Relaxed structures: amorphous SiO2/HfO2 with an oxide layer of 75% Mo and 25% Ac

Each slab has the added oxide between SiO2 below and HfO2 above. Learned potentials melted, quenched and relaxed it. DFT then relaxed only its middle, for up to 12 steps.

A slab (Ac2Hf24Mo6O117Si24), relaxed in r2SCAN:
173
Lattice="10.5 0 0 0 10.5 0 0 0 31" pbc="T T F"
O 4.976 3.59 5.497
O 7.311 4.863 5.548
O 5.118 6.359 5.557
O 6.064 8.851 5.609
O 5.819 0.955 5.698
O 8.28 0.032 5.83
O 8.697 2.614 5.803
O 0.345 1.408 5.875
O 3.318 1.573 5.975
Si 5.746 4.946 6.013
Si 4.845 2.131 6.249
O 3.46 8.271 6.212
Si 6.719 10.214 6.234
O 9.864 5.05 6.306
Si 5.002 7.804 6.287
Si 9.296 1.217 6.379
Si 8.514 4.124 6.361
Si 1.825 1.175 6.553
O 1.703 10.051 6.559
O 1.164 7.209 6.764
Si 2.095 8.552 7.039
Si 0.31 5.913 7.338
O 5.679 4.941 7.646
O 1.847 2.175 7.841
O 5.481 2.404 7.759
O 7.958 3.794 7.857
O 5.318 7.782 7.887
O 6.62 9.999 7.871
O 9.252 0.925 8.009
O 1.253 4.799 8.07
Si 6.4 3.652 8.33
O 9.771 6.56 8.363
O 2.117 8.838 8.637
Si 1.799 3.466 8.82
Si 5.643 9.071 8.82
O 8.858 8.914 9.038
O 4.357 10.012 9.138
Si 9.005 0.063 9.348
O 3.302 3.827 9.295
Si 9.48 7.517 9.64
Si 2.888 9.718 9.754
O 6.516 3.212 9.9
O 2.334 0.688 10.086
O 0.923 2.886 10.082
O 7.818 0.867 10.153
O 6.211 8.566 10.207
O 10.314 0.349 10.26
O 8.256 6.907 10.516
O 0.29 7.718 10.57
Si 0.998 1.37 10.695
Si 3.674 4.084 10.828
Si 7.281 2.185 10.914
O 4.948 5.081 10.953
O 2.692 8.819 11.087
Si 7.204 7.894 11.291
O 3.992 2.647 11.546
O 2.442 4.808 11.562
O 8.405 3.165 11.654
Si 1.305 8.24 11.734
O 6.389 1.678 12.192
O 7.871 9.002 12.184
O 1.056 1.394 12.319
O 6.282 6.97 12.266
Si 5.438 5.638 12.387
O 0.582 9.338 12.648
O 1.753 7.052 12.707
Si 8.099 4.108 12.909
O 6.472 4.493 13.032
Si 2.478 5.64 12.961
Mo 4.689 1.988 13.144
O 9.015 5.45 13.05
Si 0.303 0.302 13.289
O 4.117 5.843 13.304
O 4.204 0.396 13.418
O 9.274 0.654 13.482
O 1.763 4.899 14.143
O 3.786 3.004 14.207
Ac 7.414 10.033 14.177
O 8.332 3.457 14.415
O 9.069 7.836 14.685
O 0.967 0.231 14.821
O 6.072 2.082 14.835
Mo 9.085 6.138 14.825
O 5.996 7.954 15.223
Mo 6.831 3.549 15.568
O 7.5 5.654 15.643
O 5.359 4.644 15.831
O 10.355 5.651 15.837
Ac 2.602 4.326 16.19
Mo 5.546 6.629 16.246
O 8.987 10.114 16.244
O 3.818 6.648 16.373
Mo 0.225 9.967 16.368
O 3.289 1.596 16.527
O 0.652 8.334 16.544
O 7.364 3.082 17.096
O 0.763 0.238 17.887
O 5.424 0.339 17.945
O 1.276 3.475 17.917
O 6.112 6.976 17.858
Mo 4.117 1.584 18.015
O 4.688 3.299 18.12
O 2.861 1.188 19.287
Hf 0.799 3.795 19.7
O 7.189 5.339 19.725
O 9.98 5.425 19.727
O 2.001 5.536 19.71
O 7.256 8.746 19.7
O 4.681 5.431 19.785
O 2.022 8.744 19.753
O 4.728 8.726 19.795
O 10.036 8.828 19.768
O 10.398 1.855 19.899
Hf 5.869 3.79 19.926
Hf 5.977 10.309 19.936
Hf 0.861 10.461 19.942
O 5.25 1.79 20.036
Hf 6.078 7.063 20.059
Hf 0.813 7.122 20.176
O 7.647 0.306 21.016
O 7.603 3.29 20.961
O 2.379 3.389 21.025
Hf 8.64 5.276 21.209
Hf 8.658 8.851 21.215
Hf 3.568 1.754 21.296
Hf 8.972 1.851 21.326
Hf 3.345 5.348 21.263
Hf 3.377 8.794 21.298
O 2.285 0.153 21.467
O 7.547 7.063 21.509
O 10.083 0.012 21.731
O 4.826 3.669 21.712
O 2.223 7.083 21.66
O 4.778 7.06 21.744
O 10.029 7.088 21.741
O 4.845 10.458 21.715
O 10.031 3.667 21.761
O 3.642 1.826 23.401
O 8.893 1.822 23.4
O 3.645 5.319 23.396
O 8.892 5.324 23.396
O 3.642 8.835 23.393
O 8.891 8.834 23.392
O 0.918 1.824 23.599
O 6.168 1.821 23.59
O 0.915 5.321 23.593
O 6.166 5.317 23.596
O 0.915 8.825 23.589
O 6.165 8.82 23.593
Hf 5.049 0.071 23.882
Hf 10.299 0.074 23.884
Hf 5.05 3.567 23.887
Hf 10.301 3.57 23.887
Hf 5.055 7.069 23.883
Hf 10.302 7.074 23.88
Hf 2.386 1.822 24.987
Hf 7.633 1.818 24.982
Hf 2.387 5.321 24.978
Hf 7.637 5.318 24.981
Hf 2.386 8.825 24.977
Hf 7.638 8.822 24.978
O 3.679 7.074 25.349
O 8.929 7.075 25.349
O 1.233 0.071 25.411
O 3.675 0.074 25.355
O 6.482 0.071 25.407
O 8.924 0.07 25.357
O 1.237 3.575 25.413
O 3.677 3.572 25.359
O 6.485 3.566 25.412
O 8.925 3.573 25.356
O 1.24 7.073 25.401
O 6.49 7.069 25.408

A slab (Ac2Hf24Mo6O117Si24), relaxed in r2SCAN:
173
Lattice="10.5 0 0 0 10.5 0 0 0 31" pbc="T T F"
O 4.485 0.013 5.011
O 4.401 7.62 5.074
O 4.502 2.638 5.557
Si 3.951 9.093 5.61
O 2.312 8.982 5.651
O 3.802 5.15 5.753
Si 5.057 1.201 6.008
O 6.688 1.162 6.173
O 2.048 3.235 6.385
Si 3.596 3.694 6.402
Si 4.222 6.594 6.354
O 0.42 6.954 6.788
Si 1.615 8.083 6.86
O 10.227 4.294 7.011
O 8.996 0.065 7.06
O 5.656 6.439 7.097
O 4.698 9.013 7.074
O 8.428 6.353 7.286
O 2.917 7.122 7.269
Si 7.608 0.792 7.489
O 4.47 0.941 7.525
Si 0.862 3.185 7.486
Si 9.959 5.845 7.527
O 0.477 1.61 7.668
O 0.916 9.347 7.661
Si 10.395 0.1 7.922
O 4.059 3.789 7.949
Si 6.963 6.134 7.989
Si 5.059 10.08 8.221
O 6.933 4.547 8.279
O 8.03 2.126 8.36
O 6.671 10.283 8.388
O 1.39 3.783 8.912
O 10.295 5.949 9.084
Si 7.292 3.275 9.248
Si 3.04 3.714 9.248
O 6.812 7.033 9.348
O 9.959 0.144 9.482
O 4.189 9.706 9.512
O 5.957 2.606 9.873
O 3.382 2.404 10.149
O 3.585 4.922 10.149
O 8.464 8.732 10.344
O 8.26 3.639 10.505
Si 0.272 5.841 10.599
Si 7.104 7.93 10.677
Si 9.667 9.698 10.75
O 1.706 6.476 10.874
O 4.136 7.318 10.87
Si 4.36 8.916 10.92
Si 4.791 2.376 10.958
O 5.965 8.993 11.134
O 0.639 9.07 11.083
O 0.16 4.351 11.226
Si 3.218 6.058 11.219
O 9.721 6.721 11.412
O 4.878 0.998 11.849
Si 9.255 3.769 11.785
O 3.173 9.468 11.887
O 7.254 6.978 11.993
O 9.214 10.469 12.108
O 4.983 3.33 12.278
Si 1.623 9.603 12.251
O 1.18 0.632 12.639
O 9.606 2.445 12.597
Si 8.649 6.441 12.563
O 3.386 5.548 12.74
O 8.604 4.845 12.846
Si 10.099 0.979 13.014
Mo 5.16 1.848 13.551
O 1.27 8.69 13.585
O 9.263 7.358 13.769
O 6.686 1.239 13.862
O 1.287 6.035 14.041
O 2.121 3.494 14.127
Si 2.597 5.001 14.057
O 4.571 8.966 14.296
O 10.069 0.831 14.63
O 3.96 1.173 14.662
Mo 0.377 7.509 14.7
O 5.548 3.436 14.845
O 5.959 6.302 14.84
O 8.015 9.601 14.781
O 3.475 5.285 15.435
O 9.859 6.113 15.719
Mo 5.805 4.912 15.775
Ac 1.483 1.978 15.857
O 9.816 3.414 15.891
O 10.269 8.752 15.922
Mo 4.161 9.405 15.868
Mo 8.773 10.427 16.039
O 2.439 10.052 16.109
O 1.647 7.321 16.169
O 7.816 1.392 16.34
O 7.491 4.915 16.515
O 5.42 10.385 16.669
O 4.168 7.878 16.818
Mo 9.538 4.824 16.857
O 10.491 0.334 17.294
Hf 2.818 5.97 17.325
O 1.011 4.814 17.35
O 4.978 5.224 17.471
Hf 1.281 8.97 17.492
O 7.92 9.603 17.46
Hf 6.588 0.892 18.05
Ac 6.832 7.392 17.99
O 9.257 6.358 18.237
O 6.614 2.933 18.307
O 9.537 3.803 18.515
O 2.007 7.307 18.676
O 1.347 1.909 18.821
O 2.943 4.483 18.773
O 4.327 1.963 18.858
O 2.655 9.831 18.947
O 10.44 9.037 18.982
O 8.322 1.209 19.145
Hf 4.92 3.864 19.172
Hf 0.978 3.879 19.362
Hf 10.223 0.574 19.46
O 6.118 10.13 19.533
O 4.796 7.345 19.617
Hf 8.002 3.205 19.797
O 6.676 5.094 19.826
Hf 9.951 7.283 19.894
O 8.018 7.993 19.868
Hf 2.982 1.048 20.074
Hf 3.036 8.249 20.33
O 0.225 5.37 20.616
O 9.831 2.499 20.702
O 6.685 2.51 21.05
O 4.386 4.606 21.009
Hf 7.329 9.592 20.973
O 1.177 0.522 21.102
O 1.905 3.107 21.052
O 1.173 8.018 21.143
O 9.286 9.983 21.139
Hf 5.563 6.304 21.187
O 3.53 9.917 21.426
O 4.133 1.828 21.688
O 9.412 7.185 21.931
O 6.604 8.005 21.963
O 3.832 7.204 22.094
Hf 0.471 2.022 22.354
Hf 3.24 3.71 22.483
Hf 0.179 5.593 22.745
Hf 0.051 8.994 22.682
Hf 5.881 2.026 22.81
O 6.583 5.649 22.837
O 6.728 10.421 22.908
O 2.183 5.291 23.053
Hf 3.087 0.2 23.288
O 10.277 3.625 23.334
O 10.235 0.457 23.431
Hf 7.949 7.243 23.369
O 2.334 2.128 23.46
O 7.756 2.332 23.626
O 4.968 3.752 23.562
O 1.801 9.255 23.592
O 0.715 7.166 23.839
Hf 2.806 7.324 23.843
O 8.891 8.922 23.987
O 4.803 0.943 24.112
O 9.012 5.665 24.076
Hf 8.525 0.581 24.546
O 3.923 9.056 24.544
Hf 5.843 9.508 24.525
Hf 5.61 5.465 24.585
O 6.408 7.536 24.696
Hf 8.649 3.708 24.76
O 3.856 6.197 25.087
O 6.995 4.466 25.559
O 9.247 2.052 25.665
O 7.083 10.389 25.716

A slab (Ac2Hf24Mo6O117Si24), relaxed in r2SCAN:
173
Lattice="10.5 0 0 0 10.5 0 0 0 31" pbc="T T F"
O 0.985 2.749 5.481
O 1.237 5.369 5.608
O 4.037 5.784 5.679
O 2.299 7.861 5.833
O 2.121 0.061 5.855
O 10.129 0.573 5.856
O 9.185 4.072 6.064
Si 1.067 1.28 6.19
O 7.373 2.01 6.243
Si 0.334 4.105 6.178
O 6.572 4.59 6.167
Si 2.515 6.272 6.156
O 6.233 7.219 6.227
O 8.583 8.67 6.16
Si 5.492 5.781 6.493
Si 7.741 3.559 6.695
Si 1.964 9.177 6.73
O 6.373 9.893 6.7
Si 9.562 9.841 6.769
Si 7.108 8.425 6.859
Si 7.122 0.737 7.258
O 0.416 9.106 7.28
O 8.574 0.166 7.785
O 1.441 1.63 7.759
O 0.587 4.054 7.779
O 2.531 6.176 7.774
O 5.068 5.57 8.053
O 2.905 9.26 8.056
O 3.155 3.699 8.324
O 7.752 3.458 8.35
O 7.347 8.009 8.419
O 6.284 1.317 8.515
Si 1.657 3.068 8.496
Si 3.575 5.255 8.608
Si 2.687 9.769 9.565
O 3.164 0.818 9.751
O 1.127 9.563 9.813
Si 8.036 3.589 9.904
Si 7.564 8.607 9.942
Si 6.545 1.09 10.086
O 1.333 2.756 10.063
O 9.6 3.588 10.138
O 3.678 5.381 10.212
O 9.156 8.781 10.239
O 7.025 10.093 10.21
O 7.57 2.207 10.608
O 10.043 0.863 10.725
O 7.37 4.843 10.658
O 3.538 8.931 10.69
Si 10.354 9.755 10.756
Si 10.46 2.437 10.872
O 6.712 7.761 11.027
O 5.324 1.314 11.081
Si 3.733 1.472 11.129
O 3.419 2.992 11.424
Si 3.815 4.547 11.614
O 5.347 4.475 12.205
Si 6.919 4.828 12.223
O 0.297 9.215 12.206
Si 3.723 9.411 12.241
O 3.25 0.481 12.334
O 10.278 2.781 12.458
O 2.762 5.197 12.619
Si 6.178 7.789 12.596
O 9.818 6.516 12.665
O 5.301 9.365 12.678
O 7.178 6.277 12.941
O 4.815 7.027 13.018
O 7.86 3.825 13.079
O 2.695 8.652 13.264
Si 9.011 2.752 13.476
O 7.329 8.47 13.636
O 8.328 1.335 13.718
O 0.737 0.637 13.93
Mo 8.863 7.187 13.867
Hf 3.109 6.572 13.973
Mo 0.899 9.475 14.016
O 9.707 8.778 14.541
Ac 6.608 0.174 14.575
O 4.784 2.044 14.728
O 1.293 7.014 14.724
O 9.648 3.239 14.971
O 3.605 4.712 15.227
O 8.895 6.19 15.27
O 1.736 9.498 15.622
O 1.921 2.731 15.675
Mo 3.949 2.971 15.926
O 3.678 7.337 15.873
Mo 0.261 2.566 16.257
O 6.228 6.409 16.339
O 10.335 0.966 16.513
Hf 1.723 7.662 16.558
O 6.728 1.623 16.788
Hf 4.552 5.818 16.881
O 5.116 3.795 16.978
O 7.292 9.661 17.171
O 3.612 1.769 17.312
O 10.437 7.921 17.434
O 2.123 5.789 17.459
Ac 8.056 7.187 17.558
O 0.179 3.291 17.954
Mo 7.007 0.62 18.164
O 2.258 8.485 18.543
O 4.707 6.202 18.896
O 8.553 1.068 19.001
O 9.964 5.92 19.046
Hf 1.422 4.887 19.075
O 5.911 2.403 19.225
O 5.568 10.488 19.17
Hf 3.766 2.094 19.31
O 3.064 3.835 19.412
O 7.297 5.716 19.428
Hf 0.355 7.832 19.397
O 1.672 1.4 19.551
O 8.862 8.421 19.644
Hf 10.153 2.223 19.943
Hf 3.506 7.638 19.863
O 1.824 6.516 20.144
O 5.569 8.015 20.3
O 8.277 3.329 20.434
Si 6.71 2.826 20.576
O 0.165 4.012 20.579
Hf 8.982 5.366 20.73
Mo 5.811 6.058 20.651
O 0.482 9.347 20.809
O 5.859 4.191 20.98
O 3.435 9.229 21.112
Hf 1.911 0.187 21.162
Hf 5.454 10.01 21.199
O 3.785 1.242 21.256
O 4.127 6.316 21.414
O 6.733 1.514 21.529
O 10.054 6.97 21.498
Hf 9.038 8.862 21.548
O 0.139 1.327 21.615
O 7.294 6.54 21.66
O 7.197 9.361 21.697
O 1.887 0.062 23.264
O 5.396 0.065 23.261
O 8.898 0.065 23.257
O 1.885 5.314 23.265
O 5.395 5.319 23.261
O 8.892 5.318 23.268
O 1.89 2.586 23.463
O 5.393 2.59 23.453
O 8.891 2.592 23.455
O 1.9 7.839 23.46
O 5.399 7.842 23.452
O 8.902 7.84 23.46
Hf 0.139 1.472 23.746
Hf 3.643 1.474 23.749
Hf 7.144 1.474 23.742
Hf 3.649 6.725 23.747
Hf 7.149 6.725 23.748
Hf 0.149 6.722 23.754
Hf 1.891 4.057 24.849
Hf 5.394 4.059 24.843
Hf 8.891 4.058 24.848
Hf 1.9 9.308 24.849
Hf 5.402 9.307 24.844
Hf 8.902 9.31 24.844
O 0.143 0.097 25.218
O 3.646 0.099 25.217
O 7.153 0.099 25.212
O 0.143 5.347 25.225
O 3.641 5.349 25.215
O 7.14 5.351 25.221
O 0.137 2.906 25.275
O 3.645 2.91 25.274
O 7.141 2.908 25.271
O 0.154 8.155 25.281
O 3.655 8.157 25.275
O 7.149 8.158 25.273

A slab (Ac2Hf24Mo6O117Si24), relaxed in r2SCAN:
173
Lattice="10.5 0 0 0 10.5 0 0 0 30" pbc="T T F"
O 5.09 1.649 5.034
O 2.459 2.173 5.049
O 3.092 10.142 5.016
O 7.808 2.2 5.299
O 2.63 7.328 5.323
Si 3.602 1.123 5.519
O 10.441 2.784 5.614
O 6.095 4.151 5.56
O 2.141 4.635 5.707
O 9.418 0.23 5.777
Si 6.279 2.517 5.75
O 0.182 6.115 5.769
Si 1.507 3.139 5.946
Si 3.26 8.761 5.867
Si 9.194 1.832 6.075
Si 1.749 6.162 6.099
O 4.846 8.746 6.09
O 8.343 5.433 6.206
O 9.32 8.074 6.333
O 6.265 6.781 6.506
Si 6.777 5.261 6.551
O 7.219 9.412 6.629
Si 9.443 6.507 6.705
Si 8.832 9.543 6.73
Si 6.088 8.315 6.996
O 3.617 1.126 7.15
O 6.202 2.205 7.349
O 2.619 8.9 7.344
O 1.699 2.822 7.541
O 8.988 1.961 7.7
O 1.749 6.509 7.707
O 6.53 4.688 8.05
Si 3.077 2.262 8.177
O 9.324 9.931 8.228
O 4.138 3.494 8.277
O 9.465 6.393 8.337
Si 5.746 3.326 8.428
Si 2.61 7.685 8.419
O 5.972 8.357 8.629
O 3.969 6.852 8.732
Si 9.371 0.92 8.881
O 0.342 1.13 9.51
O 2.797 1.885 9.705
Si 5.054 7.607 9.68
O 5.83 2.754 9.944
O 2.04 8.035 9.895
O 8.29 1.194 10.011
Si 9.588 6.407 9.956
Si 1.579 1.162 10.532
O 8.27 5.593 10.522
O 0.405 5.677 10.464
O 5.721 6.435 10.545
O 9.362 7.961 10.514
O 4.38 8.805 10.509
O 2.025 10.247 11.025
Ac 2.217 4.427 11.123
Si 2.837 8.86 11.114
Si 7.051 6.097 11.422
Si 5.465 2.253 11.518
Si 8.103 1.036 11.607
O 1.383 2.196 11.754
Si 8.588 8.55 11.813
O 7.743 9.936 11.759
O 4.767 0.874 11.927
O 7.002 2.085 12.106
O 4.582 3.503 12.138
O 7.42 7.481 12.174
O 9.462 1.281 12.405
O 6.584 5.032 12.531
O 3.041 8.477 12.621
O 3.416 5.644 12.804
O 9.641 8.669 13.044
O 0.284 4.05 13.376
Mo 4.947 5.142 13.47
Hf 0.336 1.987 13.575
Ac 4.956 9.622 13.76
O 1.457 0.34 14.165
O 5.345 6.681 14.172
Si 9.356 8.083 14.527
O 2.076 2.829 14.594
O 9.851 6.546 14.564
O 6.858 0.993 14.836
O 4.763 4.009 14.934
Mo 0.396 5.069 14.944
O 7.787 8.185 14.851
O 9.656 1.565 15.206
O 2.752 8.63 15.266
O 4.08 1.128 15.412
O 1.97 5.572 15.361
O 7.343 5.349 15.495
Mo 3.519 2.751 15.571
O 10.32 8.882 15.581
Mo 1.477 9.707 15.55
Mo 8.055 1.297 16.04
Mo 7.028 6.883 16.137
O 5.442 8.946 16.115
O 10.285 4.193 16.249
O 7.654 2.676 17.057
O 8.068 10.378 17.112
O 1.797 10.452 17.093
O 2.996 3.107 17.176
O 5.462 6.689 17.171
O 8.222 7.122 17.307
Si 4.993 8.242 17.477
O 3.523 8.227 18.159
O 5.965 8.794 18.726
O 6.192 1.423 19.02
O 1.06 1.584 19.024
O 6.459 4.707 19.008
O 1.166 5.017 18.991
O 3.667 4.997 19.012
O 3.502 1.423 19.1
O 1.2 8.413 19.091
Hf 7.467 10.255 19.137
Hf 2.231 10.302 19.249
Hf 7.466 3.066 19.253
Hf 2.539 3.27 19.322
Hf 2.456 6.664 19.253
O 8.725 1.308 19.401
O 8.854 9.374 20.125
O 9.193 3.517 20.265
O 9.312 6.625 20.307
Hf 10.328 1.653 20.523
Hf 5.189 5.018 20.461
Hf 4.915 1.38 20.569
Hf 10.403 5.066 20.56
O 3.897 6.871 20.595
Hf 10.34 8.271 20.58
O 3.794 9.946 20.55
Hf 5.203 8.378 20.653
O 3.957 3.233 20.764
O 0.99 10.313 20.935
O 6.46 3.089 21.04
O 1.201 3.226 21.012
O 1.323 6.661 21.042
O 6.387 10.196 21.001
O 6.352 6.729 21.077
O 0.022 1.461 22.678
O 5.272 1.456 22.689
O 0.017 4.956 22.678
O 5.267 4.95 22.691
O 5.269 8.447 22.691
O 0.019 8.458 22.68
O 2.551 1.455 22.873
O 7.8 1.453 22.883
O 2.547 4.96 22.876
O 7.794 4.951 22.891
O 2.549 8.458 22.875
O 7.797 8.453 22.886
Hf 1.434 3.207 23.157
Hf 6.683 3.201 23.178
Hf 1.433 6.708 23.159
Hf 6.683 6.702 23.177
Hf 1.434 10.207 23.159
Hf 6.686 10.203 23.173
Hf 4.017 1.454 24.27
Hf 9.275 1.454 24.268
Hf 4.016 4.955 24.272
Hf 9.275 4.952 24.27
Hf 4.016 8.454 24.272
Hf 9.273 8.454 24.269
O 0.07 3.207 24.635
O 0.069 6.705 24.636
O 0.068 10.209 24.634
O 5.312 10.203 24.641
O 2.87 3.206 24.686
O 5.313 3.201 24.65
O 8.127 3.201 24.703
O 2.87 6.708 24.691
O 5.314 6.699 24.65
O 8.129 6.705 24.7
O 2.87 10.206 24.694
O 8.127 10.205 24.7

A slab (Ac2Hf24Mo6O117Si24), relaxed in r2SCAN:
173
Lattice="10.5 0 0 0 10.5 0 0 0 31" pbc="T T F"
O 4.387 8.602 5.442
O 2.157 7.042 5.582
O 7.006 9.18 5.607
O 1.742 9.541 5.66
O 4.971 0.527 5.852
O 9.665 8.575 5.869
Si 2.89 8.423 6.017
Si 5.517 9.542 6.159
O 5.868 2.868 6.296
O 2.182 4.626 6.321
O 10.315 5.756 6.261
O 10.125 0.453 6.389
O 7.888 6.806 6.365
Si 8.16 8.385 6.44
O 8.047 4.34 6.466
Si 0.329 9.527 6.479
O 3.144 2.26 6.605
Si 1.388 6 6.559
Si 4.702 1.822 6.763
O 0.4 2.81 6.78
Si 8.85 5.644 6.93
Si 1.938 3.24 7.084
Si 7.188 3.207 7.188
O 8.286 2.009 7.344
Si 9.874 1.693 7.361
O 3.113 8.473 7.634
O 5.635 9.435 7.772
O 8.072 8.752 8.035
O 0.643 9.047 8.017
O 1.496 6.551 8.091
O 4.987 1.571 8.356
O 8.966 5.626 8.554
Si 1.843 8.073 8.558
O 1.97 3.516 8.669
O 6.578 3.609 8.658
O 10.328 1.296 8.846
Si 6.776 9.222 8.899
Si 5.443 2.702 9.434
O 7.218 10.492 9.79
O 4.166 3.52 9.938
O 6.231 8.067 9.913
Si 9.264 5.643 10.124
O 2.032 8.092 10.142
Si 2.571 3.573 10.158
Si 0.576 1.286 10.287
O 0.315 5.902 10.448
O 1.513 10.497 10.352
O 5.926 1.977 10.786
O 1.599 2.443 10.81
O 8.905 4.201 10.872
O 8.51 6.792 10.98
Si 6.506 0.53 11.154
O 2.461 4.804 11.188
Si 1.576 9.176 11.275
O 9.882 1.263 11.361
Si 5.737 8.249 11.445
O 5.488 9.857 11.617
Si 1.218 5.649 11.772
O 4.417 7.358 11.77
O 0.111 9.035 11.95
O 7.508 0.791 12.374
Si 9.169 4.205 12.479
O 2.592 9.318 12.501
O 1.661 6.895 12.618
Si 8.154 6.907 12.573
O 6.754 7.678 12.561
Si 9.012 1.202 12.692
O 0.251 4.634 12.74
O 8.222 5.356 13.133
O 9.065 2.767 13.271
Mo 3.458 7.768 13.318
O 9.109 7.79 13.517
Si 10.117 9.042 13.492
O 9.551 0.084 13.73
O 4.412 8.846 14.177
O 3.421 6.461 14.507
O 0.629 8.88 14.771
O 3.226 2.918 14.974
Ac 0.863 3.512 15.136
O 1.208 1.102 15.575
O 7.416 8.392 15.819
O 1.374 5.682 15.867
O 4.043 0.435 16.304
Mo 0.738 10.068 16.265
Mo 3.85 2.216 16.481
Mo 2.937 6.219 16.595
O 3.868 7.837 16.686
O 3.908 4.835 16.77
O 5.462 2.658 16.985
O 7.947 5.14 17.049
O 9.733 10.329 17.003
O 9.927 3.285 17.107
O 1.967 9.585 17.442
Mo 7.408 8.414 17.503
O 2.634 2.367 17.767
Hf 4.185 9.496 17.756
O 6.203 9.894 17.868
O 6.268 7.172 18.033
O 9.077 7.899 17.972
Mo 9.044 4.443 18.121
O 2.261 6.457 18.25
O 10.232 5.616 18.721
O 3.956 0.388 19.318
Ac 6.166 1.743 19.251
O 8.332 3.287 19.505
O 8.205 0.549 19.745
O 4.292 8.395 19.66
O 0.827 0.499 19.785
O 7.776 5.804 19.776
O 0.816 3.075 19.871
O 4.18 3.054 19.873
O 4.41 5.854 19.948
O 7.686 8.396 19.948
Hf 2.541 1.835 20.023
Hf 9.439 7.203 19.964
O 0.846 8.053 19.979
Hf 2.703 7.063 20.101
Hf 6.085 6.979 20.202
Hf 9.75 1.659 20.267
O 6.03 0.285 21.282
Hf 4.393 4.354 21.337
O 2.363 5.546 21.323
Hf 0.879 9.623 21.344
Hf 4.331 9.741 21.317
Hf 0.788 4.34 21.43
Hf 7.83 4.453 21.371
O 9.719 5.6 21.357
Hf 7.838 9.806 21.372
O 2.632 0.364 21.532
O 6.213 3.12 21.648
O 6.16 5.595 21.701
O 9.687 0.339 21.773
O 2.565 3.036 21.826
O 9.525 3.034 21.836
O 2.665 8.319 21.793
O 5.948 8.283 21.812
O 9.528 8.335 21.754
O 0.836 4.2 23.47
O 4.336 4.201 23.472
O 7.838 4.197 23.471
O 4.343 9.446 23.467
O 7.837 9.45 23.469
O 0.844 9.451 23.466
O 0.837 1.675 23.664
O 4.339 1.673 23.657
O 7.834 1.672 23.662
O 0.833 6.924 23.665
O 4.337 6.921 23.668
O 7.841 6.92 23.659
Hf 2.586 8.037 23.95
Hf 2.588 2.79 23.95
Hf 6.086 2.792 23.952
Hf 9.585 2.79 23.953
Hf 6.09 8.038 23.951
Hf 9.586 8.04 23.95
Hf 4.339 0.202 25.049
Hf 0.838 0.202 25.051
Hf 7.836 0.204 25.053
Hf 0.832 5.452 25.056
Hf 4.334 5.452 25.057
Hf 7.837 5.454 25.054
O 2.584 4.156 25.426
O 6.084 4.16 25.427
O 9.585 4.16 25.426
O 2.591 9.406 25.421
O 6.09 9.409 25.424
O 9.591 9.413 25.418
O 2.591 1.348 25.474
O 6.085 1.353 25.48
O 9.585 1.353 25.48
O 2.581 6.598 25.48
O 6.09 6.601 25.478
O 9.583 6.604 25.485
